Relaxed structures from a DFT study of SiMe3Cl adsorbed on bare W(110)

They can include metastable forms and reference structures, such as a clean host or a free molecule. Learned potentials proposed many of the starting structures, and made any amorphous part.

A slab (C3ClH9SiW64), relaxed in r2SCAN+rVV10 with the first 32 atoms held:
78
Lattice="10.9511 0 0 -3.6504 10.3248 0 0 0 28" pbc="T T F"
W 0.913 1.291 5
W 3.65 1.291 5
W 6.388 1.291 5
W 9.126 1.291 5
W 0 3.872 5
W 2.738 3.872 5
W 5.476 3.872 5
W 8.213 3.872 5
W -0.913 6.453 5
W 1.825 6.453 5
W 4.563 6.453 5
W 7.301 6.453 5
W -1.825 9.034 5
W 0.913 9.034 5
W 3.65 9.034 5
W 6.388 9.034 5
W 0 0 7.235
W 2.738 0 7.235
W 5.476 0 7.235
W 8.213 0 7.235
W -0.913 2.581 7.235
W 1.825 2.581 7.235
W 4.563 2.581 7.235
W 7.301 2.581 7.235
W -1.825 5.162 7.235
W 0.913 5.162 7.235
W 3.65 5.162 7.235
W 6.388 5.162 7.235
W -2.738 7.744 7.235
W 0 7.744 7.235
W 2.738 7.744 7.235
W 5.476 7.744 7.235
W 0.913 1.291 9.481
W 3.652 1.29 9.476
W 6.388 1.292 9.474
W 9.125 1.291 9.48
W -0.001 3.873 9.477
W 2.739 3.874 9.48
W 5.466 3.878 9.483
W 8.213 3.87 9.474
W 1.834 6.446 9.483
W -0.911 6.453 9.474
W 4.563 6.453 9.479
W 7.302 6.452 9.476
W -1.825 9.034 9.48
W 0.911 9.034 9.473
W 3.649 9.035 9.475
W 6.388 9.034 9.479
W 0 0 11.649
W 5.476 0 11.639
W 8.213 0.007 11.64
W 1.816 2.567 11.63
W 4.561 2.563 11.626
W 7.298 2.582 11.642
W 10.033 2.578 11.644
W -1.826 5.162 11.643
W 0.896 5.156 11.627
W 6.405 5.164 11.622
W -2.73 7.746 11.639
W 0.001 7.743 11.641
W 2.737 7.759 11.624
W 5.484 7.754 11.636
W -0.913 10.318 11.644
W 3.65 5.167 11.729
H 5.454 8.025 14.333
Cl 3.617 4.91 14.359
H 2.44 8.175 14.458
H 6.335 6.666 15.06
C 5.538 7.394 15.227
C 2.465 7.711 15.451
H 1.522 7.179 15.595
Si 3.925 6.595 15.656
H 5.845 8.054 16.044
H 2.519 8.524 16.181
C 3.972 5.775 17.322
H 4.806 5.075 17.394
H 3.048 5.23 17.522
H 4.095 6.531 18.102

A slab (C3ClH9SiW64), relaxed in r2SCAN+rVV10 with the first 32 atoms held:
78
Lattice="10.9511 0 0 -3.6504 10.3248 0 0 0 28" pbc="T T F"
W 0.913 1.291 5
W 3.65 1.291 5
W 6.388 1.291 5
W 9.126 1.291 5
W 0 3.872 5
W 2.738 3.872 5
W 5.476 3.872 5
W 8.213 3.872 5
W -0.913 6.453 5
W 1.825 6.453 5
W 4.563 6.453 5
W 7.301 6.453 5
W -1.825 9.034 5
W 0.913 9.034 5
W 3.65 9.034 5
W 6.388 9.034 5
W 0 0 7.235
W 2.738 0 7.235
W 5.476 0 7.235
W 8.213 0 7.235
W -0.913 2.581 7.235
W 1.825 2.581 7.235
W 4.563 2.581 7.235
W 7.301 2.581 7.235
W -1.825 5.162 7.235
W 0.913 5.162 7.235
W 3.65 5.162 7.235
W 6.388 5.162 7.235
W -2.738 7.744 7.235
W 0 7.744 7.235
W 2.738 7.744 7.235
W 5.476 7.744 7.235
W 0.913 1.292 9.479
W 3.652 1.289 9.475
W 6.389 1.291 9.473
W 9.125 1.291 9.48
W -0.001 3.873 9.476
W 2.738 3.871 9.479
W 5.467 3.878 9.482
W 8.212 3.872 9.475
W 1.834 6.447 9.483
W -0.912 6.454 9.474
W 4.562 6.451 9.48
W 7.302 6.452 9.477
W -1.825 9.034 9.48
W 0.913 9.033 9.474
W 3.649 9.035 9.476
W 6.388 9.034 9.482
W 0 0 11.649
W 5.475 0 11.64
W 8.214 0.007 11.644
W 1.817 2.571 11.637
W 4.564 2.566 11.623
W 7.3 2.582 11.641
W 10.031 2.578 11.639
W -1.825 5.162 11.643
W 0.896 5.161 11.622
W 6.405 5.169 11.627
W -2.732 7.747 11.644
W 0.003 7.743 11.642
W 2.74 7.761 11.626
W 5.485 7.758 11.63
W -0.912 10.318 11.639
W 3.651 5.158 11.729
H 1.913 2.26 14.316
Cl 3.687 5.415 14.359
H 4.927 2.18 14.483
H 0.992 3.608 15.015
C 1.798 2.897 15.203
C 4.872 2.639 15.477
H 5.8 3.187 15.644
Si 3.388 3.728 15.657
H 1.486 2.236 16.018
H 4.816 1.822 16.203
C 3.297 4.551 17.319
H 2.448 5.235 17.372
H 4.205 5.116 17.533
H 3.173 3.796 18.099

A slab (C3ClH9SiW64), relaxed in r2SCAN+rVV10 with the first 32 atoms held:
78
Lattice="10.9511 0 0 -3.6504 10.3248 0 0 0 28" pbc="T T F"
W 0.913 1.291 5
W 3.65 1.291 5
W 6.388 1.291 5
W 9.126 1.291 5
W 0 3.872 5
W 2.738 3.872 5
W 5.476 3.872 5
W 8.213 3.872 5
W -0.913 6.453 5
W 1.825 6.453 5
W 4.563 6.453 5
W 7.301 6.453 5
W -1.825 9.034 5
W 0.913 9.034 5
W 3.65 9.034 5
W 6.388 9.034 5
W 0 0 7.235
W 2.738 0 7.235
W 5.476 0 7.235
W 8.213 0 7.235
W -0.913 2.581 7.235
W 1.825 2.581 7.235
W 4.563 2.581 7.235
W 7.301 2.581 7.235
W -1.825 5.162 7.235
W 0.913 5.162 7.235
W 3.65 5.162 7.235
W 6.388 5.162 7.235
W -2.738 7.744 7.235
W 0 7.744 7.235
W 2.738 7.744 7.235
W 5.476 7.744 7.235
W 0.913 1.29 9.48
W 3.651 1.289 9.475
W 6.387 1.291 9.477
W 9.125 1.29 9.482
W 0.001 3.872 9.48
W 2.74 3.871 9.476
W 5.477 3.872 9.474
W 8.213 3.872 9.48
W -0.914 6.454 9.475
W 1.825 6.453 9.479
W 4.554 6.459 9.483
W 7.3 6.453 9.474
W -1.826 9.036 9.473
W 0.922 9.028 9.482
W 3.649 9.033 9.48
W 6.389 9.033 9.476
W 0.007 0.003 11.644
W 2.739 -0.001 11.64
W 5.476 0.018 11.627
W 8.223 0.014 11.63
W -0.912 2.582 11.649
W 1.825 2.573 11.64
W 4.563 2.582 11.643
W 7.302 2.588 11.644
W 3.654 5.146 11.622
W 0.906 5.151 11.636
W 6.386 5.165 11.642
W 9.119 5.161 11.64
W -2.738 7.744 11.639
W -0.014 7.739 11.623
W 5.492 7.751 11.625
W 2.734 7.743 11.73
H 0.605 5.131 14.341
Cl 2.966 7.869 14.358
H -0.506 7.936 14.468
H 2.177 4.734 15.063
C 1.232 5.253 15.233
C -0.054 8.062 15.458
H 0.148 9.126 15.6
Si 1.472 7.038 15.661
H 0.708 4.751 16.052
H -0.803 7.751 16.193
C 2.269 7.261 17.323
H 3.202 6.699 17.392
H 2.488 8.312 17.52
H 1.598 6.901 18.107

A slab (C3ClH9SiW64), relaxed in r2SCAN+rVV10 with the first 32 atoms held:
78
Lattice="10.9511 0 0 -3.6504 10.3248 0 0 0 28" pbc="T T F"
W 0.913 1.291 5
W 3.65 1.291 5
W 6.388 1.291 5
W 9.126 1.291 5
W 0 3.872 5
W 2.738 3.872 5
W 5.476 3.872 5
W 8.213 3.872 5
W -0.913 6.453 5
W 1.825 6.453 5
W 4.563 6.453 5
W 7.301 6.453 5
W -1.825 9.034 5
W 0.913 9.034 5
W 3.65 9.034 5
W 6.388 9.034 5
W 0 0 7.235
W 2.738 0 7.235
W 5.476 0 7.235
W 8.213 0 7.235
W -0.913 2.581 7.235
W 1.825 2.581 7.235
W 4.563 2.581 7.235
W 7.301 2.581 7.235
W -1.825 5.162 7.235
W 0.913 5.162 7.235
W 3.65 5.162 7.235
W 6.388 5.162 7.235
W -2.738 7.744 7.235
W 0 7.744 7.235
W 2.738 7.744 7.235
W 5.476 7.744 7.235
W 0.914 1.291 9.48
W 3.652 1.29 9.477
W 6.389 1.292 9.475
W 9.126 1.291 9.481
W -0.001 3.873 9.475
W 2.738 3.874 9.478
W 5.468 3.877 9.482
W 8.213 3.871 9.474
W 1.834 6.447 9.483
W -0.912 6.454 9.474
W 4.561 6.452 9.478
W 7.302 6.452 9.476
W -1.825 9.034 9.48
W 0.912 9.034 9.474
W 3.649 9.035 9.475
W 6.388 9.033 9.481
W 8.213 0.004 11.642
W 1.817 2.568 11.628
W 4.563 2.56 11.624
W 7.299 2.582 11.641
W 10.034 2.58 11.641
W -1.824 5.163 11.639
W 0.902 5.155 11.632
W 6.408 5.169 11.624
W -2.733 7.747 11.645
W -0.002 7.745 11.637
W 2.741 7.755 11.632
W 5.485 7.755 11.629
W -0.915 10.318 11.645
W 1.826 10.323 11.64
W -0.001 0 11.651
W 3.643 5.167 11.722
Cl 3.984 4.926 14.354
H 0.512 5.5 14.412
H 2.26 7.972 14.441
H 0.94 4.058 15.348
C 0.924 5.15 15.366
C 2.695 7.692 15.407
H 3.723 8.057 15.435
Si 2.597 5.867 15.697
H 0.226 5.47 16.146
H 2.122 8.219 16.177
C 3.269 5.368 17.353
H 3.275 4.282 17.466
H 4.288 5.732 17.494
H 2.646 5.787 18.147

A slab (C3ClH9SiW64), relaxed in r2SCAN+rVV10 with the first 32 atoms held:
78
Lattice="10.9511 0 0 -3.6504 10.3248 0 0 0 28" pbc="T T F"
W 0.913 1.291 5
W 3.65 1.291 5
W 6.388 1.291 5
W 9.126 1.291 5
W 0 3.872 5
W 2.738 3.872 5
W 5.476 3.872 5
W 8.213 3.872 5
W -0.913 6.453 5
W 1.825 6.453 5
W 4.563 6.453 5
W 7.301 6.453 5
W -1.825 9.034 5
W 0.913 9.034 5
W 3.65 9.034 5
W 6.388 9.034 5
W 0 0 7.235
W 2.738 0 7.235
W 5.476 0 7.235
W 8.213 0 7.235
W -0.913 2.581 7.235
W 1.825 2.581 7.235
W 4.563 2.581 7.235
W 7.301 2.581 7.235
W -1.825 5.162 7.235
W 0.913 5.162 7.235
W 3.65 5.162 7.235
W 6.388 5.162 7.235
W -2.738 7.744 7.235
W 0 7.744 7.235
W 2.738 7.744 7.235
W 5.476 7.744 7.235
W 0.914 1.29 9.477
W 3.651 1.291 9.476
W 6.39 1.289 9.478
W 9.125 1.288 9.48
W -0.001 3.871 9.48
W 2.737 3.871 9.48
W 5.474 3.872 9.476
W 8.212 3.873 9.477
W -0.912 6.453 9.479
W 1.826 6.454 9.481
W 4.564 6.452 9.478
W 7.302 6.453 9.477
W -1.824 9.033 9.475
W 0.913 9.034 9.477
W 3.651 9.035 9.479
W 6.386 9.037 9.48
W 0.012 0.003 11.635
W 2.741 0 11.637
W -0.908 2.589 11.634
W 1.829 2.583 11.64
W 4.565 2.582 11.642
W 7.299 2.595 11.628
W -1.825 5.164 11.643
W 0.912 5.162 11.647
W 3.65 5.16 11.643
W 6.387 5.163 11.643
W -2.737 7.741 11.638
W -0.003 7.742 11.642
W 2.734 7.738 11.636
W 5.477 7.733 11.631
W 1.815 10.323 11.631
W 8.213 0.001 11.676
H 8.301 0.604 13.872
H 0.518 0.133 14.396
H 4.513 9.28 14.617
C 8.157 0.027 14.815
H 9.968 2.766 14.899
H 7.177 0.313 15.201
H 7.404 8.99 15.299
C -3.442 10.074 15.378
Si 9.576 0.562 15.91
C 9.722 2.412 15.908
H -2.629 10.292 16.075
H 8.789 2.89 16.212
H -0.438 2.75 16.58
Cl 5.486 10.245 17.831

A slab (C3ClH9SiW64), relaxed in r2SCAN+rVV10 with the first 32 atoms held:
78
Lattice="10.9511 0 0 -3.6504 10.3248 0 0 0 28" pbc="T T F"
W 0.913 1.291 5
W 3.65 1.291 5
W 6.388 1.291 5
W 9.126 1.291 5
W 0 3.872 5
W 2.738 3.872 5
W 5.476 3.872 5
W 8.213 3.872 5
W -0.913 6.453 5
W 1.825 6.453 5
W 4.563 6.453 5
W 7.301 6.453 5
W -1.825 9.034 5
W 0.913 9.034 5
W 3.65 9.034 5
W 6.388 9.034 5
W 0 0 7.235
W 2.738 0 7.235
W 5.476 0 7.235
W 8.213 0 7.235
W -0.913 2.581 7.235
W 1.825 2.581 7.235
W 4.563 2.581 7.235
W 7.301 2.581 7.235
W -1.825 5.162 7.235
W 0.913 5.162 7.235
W 3.65 5.162 7.235
W 6.388 5.162 7.235
W -2.738 7.744 7.235
W 0 7.744 7.235
W 2.738 7.744 7.235
W 5.476 7.744 7.235
W 0.91 1.292 9.482
W 3.647 1.297 9.476
W 6.39 1.293 9.475
W 9.132 1.284 9.484
W -0.006 3.867 9.491
W 2.744 3.877 9.464
W 5.474 3.873 9.476
W 8.216 3.87 9.475
W -0.906 6.445 9.484
W 7.31 6.447 9.48
W 1.822 6.462 9.481
W 4.564 6.454 9.47
W -1.824 9.027 9.48
W 0.913 9.034 9.474
W 3.653 9.034 9.479
W 6.388 9.023 9.461
W 5.486 0.006 11.633
W 4.551 2.575 11.641
W 7.299 2.568 11.631
W 0.928 5.171 11.645
W 3.644 5.158 11.631
W 6.37 5.158 11.613
W 2.764 7.737 11.633
W 5.482 7.745 11.637
W 8.197 7.771 11.607
W -0.867 10.313 11.604
W 4.554 10.319 11.63
W 1.851 2.584 11.667
W 9.984 2.598 11.653
W 9.124 5.147 11.75
W 0.013 7.754 11.744
W -3.636 10.302 11.672
Cl 0.335 1.7 13.57
H 8.176 4.994 13.642
H -0.141 8.707 13.642
Si -0.255 6.001 13.838
C 8.984 5.321 14.358
C -0.208 7.842 14.363
H 8.476 6.089 14.945
H -1.119 8.065 14.922
H 0.97 4.103 14.951
H 9.151 4.427 14.963
H 1.946 5.577 14.955
H 0.671 7.985 14.993
C 0.934 5.186 15.068
H 0.579 5.415 16.079

A slab (C3ClH9SiW64), relaxed in rev-vdW-DF2 with the first 32 atoms held:
78
Lattice="10.9873 0 0 -3.6624 10.3589 0 0 0 28.0924" pbc="T T F"
W 0.916 1.295 5.016
W 3.662 1.295 5.016
W 6.409 1.295 5.016
W 9.156 1.295 5.016
W 0 3.885 5.016
W 2.747 3.885 5.016
W 5.494 3.885 5.016
W 8.24 3.885 5.016
W -0.916 6.474 5.016
W 1.831 6.474 5.016
W 4.578 6.474 5.016
W 7.325 6.474 5.016
W -1.831 9.064 5.016
W 0.916 9.064 5.016
W 3.662 9.064 5.016
W 6.409 9.064 5.016
W 0 0 7.259
W 2.747 0 7.259
W 5.494 0 7.259
W 8.24 0 7.259
W -0.916 2.59 7.259
W 1.831 2.59 7.259
W 4.578 2.59 7.259
W 7.325 2.59 7.259
W -1.831 5.179 7.259
W 0.916 5.179 7.259
W 3.662 5.179 7.259
W 6.409 5.179 7.259
W -2.747 7.77 7.259
W 0 7.77 7.259
W 2.747 7.77 7.259
W 5.494 7.77 7.259
W 0.916 1.295 9.507
W 3.663 1.294 9.502
W 6.409 1.296 9.504
W 9.155 1.294 9.508
W 0.001 3.886 9.506
W 2.748 3.883 9.504
W 5.495 3.885 9.501
W 8.24 3.885 9.507
W -0.918 6.475 9.502
W 1.832 6.475 9.505
W 4.569 6.481 9.51
W 7.324 6.474 9.501
W -1.831 9.065 9.5
W 0.925 9.058 9.509
W 3.661 9.062 9.508
W 6.41 9.064 9.504
W 0.006 0.003 11.677
W 2.748 -0.001 11.672
W 5.495 0.018 11.66
W 8.251 0.015 11.665
W -0.915 2.591 11.682
W 1.831 2.583 11.674
W 4.578 2.59 11.675
W 7.326 2.596 11.676
W 0.908 5.168 11.667
W 3.664 5.163 11.656
W 6.408 5.182 11.674
W 9.151 5.179 11.674
W -2.746 7.77 11.672
W -0.014 7.763 11.656
W 5.51 7.778 11.658
W 2.742 7.768 11.755
H 0.654 5.188 14.43
Cl 2.995 7.902 14.399
H -0.47 8.051 14.53
H 2.177 4.773 15.266
C 1.229 5.321 15.364
C -0.03 8.167 15.536
H 0.185 9.235 15.688
Si 1.493 7.121 15.751
H 0.639 4.855 16.171
H -0.797 7.856 16.265
C 2.316 7.379 17.407
H 3.252 6.807 17.479
H 2.546 8.441 17.577
H 1.645 7.041 18.212

A slab (C3ClH9SiW64), relaxed in vdW-DF2 with the first 32 atoms held:
78
Lattice="11.2424 0 0 -3.7475 10.5994 0 0 0 28.7448" pbc="T T F"
W 0.937 1.325 5.133
W 3.747 1.325 5.133
W 6.558 1.325 5.133
W 9.369 1.325 5.133
W 0 3.975 5.133
W 2.811 3.975 5.133
W 5.622 3.975 5.133
W 8.431 3.975 5.133
W -0.937 6.625 5.133
W 1.873 6.625 5.133
W 4.684 6.625 5.133
W 7.495 6.625 5.133
W -1.874 9.274 5.133
W 0.937 9.274 5.133
W 3.747 9.274 5.133
W 6.558 9.274 5.133
W 0 0 7.428
W 2.811 0 7.428
W 5.622 0 7.428
W 8.431 0 7.428
W -0.937 2.65 7.428
W 1.873 2.65 7.428
W 4.684 2.65 7.428
W 7.495 2.65 7.428
W -1.874 5.299 7.428
W 0.937 5.299 7.428
W 3.747 5.299 7.428
W 6.558 5.299 7.428
W -2.811 7.95 7.428
W 0 7.95 7.428
W 2.811 7.95 7.428
W 5.622 7.95 7.428
W 0.936 1.325 9.731
W 3.747 1.324 9.727
W 6.557 1.325 9.729
W 9.367 1.323 9.732
W 0.001 3.976 9.731
W 2.812 3.974 9.728
W 5.622 3.975 9.727
W 8.432 3.974 9.731
W -0.938 6.625 9.727
W 1.876 6.628 9.733
W 4.679 6.629 9.732
W 7.495 6.624 9.726
W -1.874 9.276 9.726
W 0.943 9.271 9.732
W 3.745 9.271 9.735
W 6.559 9.274 9.729
W 5.621 0.015 11.938
W 8.441 0.013 11.942
W 0.929 5.288 11.941
W 3.747 5.285 11.935
W 6.557 5.301 11.95
W -0.013 7.943 11.934
W -2.81 7.95 11.948
W 5.636 7.956 11.936
W -0.936 10.598 11.949
W 0.005 0.003 11.952
W 1.873 2.645 11.951
W -0.936 2.651 11.958
W 4.684 2.65 11.95
W 7.496 2.655 11.952
W 9.365 5.299 11.951
W 2.808 7.948 12.005
Cl 3.05 8.125 15.003
H 1.233 5.137 15.072
H -0.416 7.795 15.08
H 2.634 4.95 16.134
C 1.629 5.374 16.063
C -0.032 8.028 16.077
H 0.023 9.115 16.172
Si 1.636 7.224 16.382
H 0.994 4.875 16.802
H -0.761 7.657 16.805
C 2.328 7.647 18.08
H 3.328 7.227 18.215
H 2.389 8.727 18.225
H 1.679 7.236 18.859

A slab (C3ClH9SiW64), relaxed in rev-vdW-DF2 with the first 32 atoms held:
78
Lattice="10.9873 0 0 -3.6624 10.3589 0 0 0 28.0924" pbc="T T F"
W 0.916 1.295 5.016
W 3.662 1.295 5.016
W 6.409 1.295 5.016
W 9.156 1.295 5.016
W 0 3.885 5.016
W 2.747 3.885 5.016
W 5.494 3.885 5.016
W 8.24 3.885 5.016
W -0.916 6.474 5.016
W 1.831 6.474 5.016
W 4.578 6.474 5.016
W 7.325 6.474 5.016
W -1.831 9.064 5.016
W 0.916 9.064 5.016
W 3.662 9.064 5.016
W 6.409 9.064 5.016
W 0 0 7.259
W 2.747 0 7.259
W 5.494 0 7.259
W 8.24 0 7.259
W -0.916 2.59 7.259
W 1.831 2.59 7.259
W 4.578 2.59 7.259
W 7.325 2.59 7.259
W -1.831 5.179 7.259
W 0.916 5.179 7.259
W 3.662 5.179 7.259
W 6.409 5.179 7.259
W -2.747 7.77 7.259
W 0 7.77 7.259
W 2.747 7.77 7.259
W 5.494 7.77 7.259
W 0.913 1.295 9.508
W 3.659 1.302 9.503
W 6.411 1.296 9.503
W 9.162 1.288 9.512
W -0.006 3.879 9.516
W 2.753 3.89 9.492
W 5.492 3.884 9.504
W 8.245 3.884 9.504
W -0.91 6.467 9.513
W 1.83 6.484 9.507
W 4.58 6.475 9.499
W 7.334 6.467 9.507
W -1.83 9.058 9.506
W 0.915 9.062 9.502
W 3.666 9.065 9.507
W 6.41 9.053 9.49
W 6.391 5.173 11.647
W 8.226 7.795 11.641
W -0.868 10.347 11.638
W 5.505 0.008 11.668
W 1.855 2.59 11.697
W 4.566 2.583 11.675
W 7.32 2.574 11.668
W 10.01 2.611 11.682
W 0.935 5.186 11.672
W 3.655 5.178 11.665
W 2.772 7.765 11.666
W 5.499 7.768 11.67
W -3.644 10.337 11.701
W 4.57 10.349 11.664
W 9.153 5.166 11.777
W 0.013 7.779 11.772
Cl 0.319 1.715 13.615
H 8.214 5.019 13.693
H -0.141 8.728 13.69
Si -0.23 6.006 13.885
C 9.035 5.33 14.412
C -0.184 7.856 14.413
H 0.995 4.102 15.022
H 9.202 4.421 15.009
H 1.976 5.59 15.015
H 8.537 6.101 15.02
H 0.715 8.002 15.031
H -1.092 8.068 14.998
C 0.958 5.193 15.132
H 0.598 5.433 16.148

A slab (C3ClH9SiW64), relaxed in vdW-DF2 with the first 32 atoms held:
78
Lattice="11.2424 0 0 -3.7475 10.5994 0 0 0 28.7448" pbc="T T F"
W 0.937 1.325 5.133
W 3.747 1.325 5.133
W 6.558 1.325 5.133
W 9.369 1.325 5.133
W 0 3.975 5.133
W 2.811 3.975 5.133
W 5.622 3.975 5.133
W 8.431 3.975 5.133
W -0.937 6.625 5.133
W 1.873 6.625 5.133
W 4.684 6.625 5.133
W 7.495 6.625 5.133
W -1.874 9.274 5.133
W 0.937 9.274 5.133
W 3.747 9.274 5.133
W 6.558 9.274 5.133
W 0 0 7.428
W 2.811 0 7.428
W 5.622 0 7.428
W 8.431 0 7.428
W -0.937 2.65 7.428
W 1.873 2.65 7.428
W 4.684 2.65 7.428
W 7.495 2.65 7.428
W -1.874 5.299 7.428
W 0.937 5.299 7.428
W 3.747 5.299 7.428
W 6.558 5.299 7.428
W -2.811 7.95 7.428
W 0 7.95 7.428
W 2.811 7.95 7.428
W 5.622 7.95 7.428
W 0.935 1.325 9.743
W 3.745 1.329 9.728
W 6.559 1.327 9.725
W 9.373 1.322 9.739
W 0.003 3.962 9.736
W 2.81 3.981 9.727
W 5.622 3.974 9.728
W 8.435 3.976 9.727
W -0.929 6.617 9.739
W 1.878 6.627 9.728
W 4.686 6.624 9.726
W 7.497 6.622 9.724
W -1.874 9.273 9.727
W 0.933 9.275 9.726
W 3.75 9.277 9.729
W 6.56 9.265 9.722
W 5.621 0.005 11.947
W 4.672 2.646 11.945
W 7.492 2.638 11.946
W 3.747 5.31 11.936
W 6.565 5.298 11.937
W 2.836 7.948 11.933
W 5.623 7.948 11.948
W 8.419 7.969 11.93
W -0.886 10.555 11.931
W 4.667 10.588 11.935
W 1.91 2.656 11.966
W 10.238 2.684 11.953
W -1.875 5.306 11.966
W 0.939 5.344 12.004
W -0.006 7.937 11.99
W -3.732 10.56 11.978
Cl 0.29 1.778 13.995
Si 0.102 6.104 14.556
H 8.828 5.654 14.895
H -0.68 8.55 14.915
H -1.451 4.213 15.248
H 1.063 8.392 15.172
H 1.656 4.196 15.269
C -1.47 5.302 15.32
H 2.518 5.742 15.262
C 0.102 7.888 15.292
C 1.563 5.261 15.485
H -1.482 5.571 16.384
H -0.081 7.756 16.366
H 1.361 5.376 16.558
